Hexagonal YPd2In3 from first principles

YPd2In3 was derived from YPd2Al3 (P6/mmm; itself a constructed crystal) by replacing Al by In.

Our DFT code relaxed the cell in r2SCAN, with our DFT code's soft PAW datasets, plane waves to 500 eV, Gaussian smearing of 0.1 eV. A copy was also relaxed with the hybrid HSE06 (our DFT code) and PBEsol (our DFT code).

Computing times, on virtual CPUs of a shared AMD EPYC server
Method | k-points | One run
r2SCAN (our DFT code) | 8×8×9 | 39 s on 1 CPU
r2SCAN (VASP) | 8×8×9 | not given
PBEsol (our DFT code) | 8×8×9 | 24 s on 1 CPU
r2SCAN+D3(BJ) (our DFT code) | 8×8×9 | 25 s on 1 CPU
HSE06 (our DFT code) | 7×7×7 | 35 s on 6 CPUs
RPA@r2SCAN (VASP) | n/a | not given
One run is the wall time to compute the 6-atom cell from scratch, at fixed geometry with those k-points, plus any analysis of its bands, orbitals and charges, which differs between methods. The RPA's time for a cell covers about twenty starts of its program, on the primitive cell and several k-meshes, which count as one run.

A machine-learned potential finds that this structure, once disturbed, distorts and gains at least 64 meV per atom. HSE06 tends to make a metal's bands too wide and its moments too large, so a GGA is often nearer to measurement. The density of states is a broadened average over interpolated bands, and can be 20% or more from the value at the Fermi level itself.

Property | Method and value
Formation energy (eV/atom) | r2SCAN gives −0.611, HSE06 gives −0.703, PBEsol gives −0.550
Volume per atom (Å³) | r2SCAN gives 21.20, HSE06 gives 21.23, PBEsol gives 20.73
Bulk modulus (GPa) | PBEsol gives 102
Density of states at E_F (states/eV per atom) | r2SCAN gives 0.40, HSE06 gives 0.36, PBEsol gives 0.41
Shear modulus (GPa) | PBEsol gives 45
Debye temperature from elasticity (K) | PBEsol gives 278

It has no band gap in r2SCAN. It has none in HSE06 either.

At 0 K, PBEsol finds it unstable, with imaginary vibration at the zone centre (down to 47i cm⁻¹). The RPA's numerical error is about 5 meV per atom in a crystal with a clear gap and 15 in one without, or at times three times that, so it doesn't resolve smaller differences. In RPA@r2SCAN (VASP), at the r2SCAN geometry, this crystal's formation energy from the elements is −0.591 eV/atom.

The crystal is hexagonal (P6/mmm). Its primitive cell in POSCAR format:
YPd2In3
1.0
5.7616 0 0
-2.8808 4.9897 0
0 0 4.4242
In Y Pd
3 1 2
Direct
0.5 0 0.5
0.5 0.5 0.5
0 0.5 0.5
0 0 0
0.3333 0.6667 0
0.6667 0.3333 0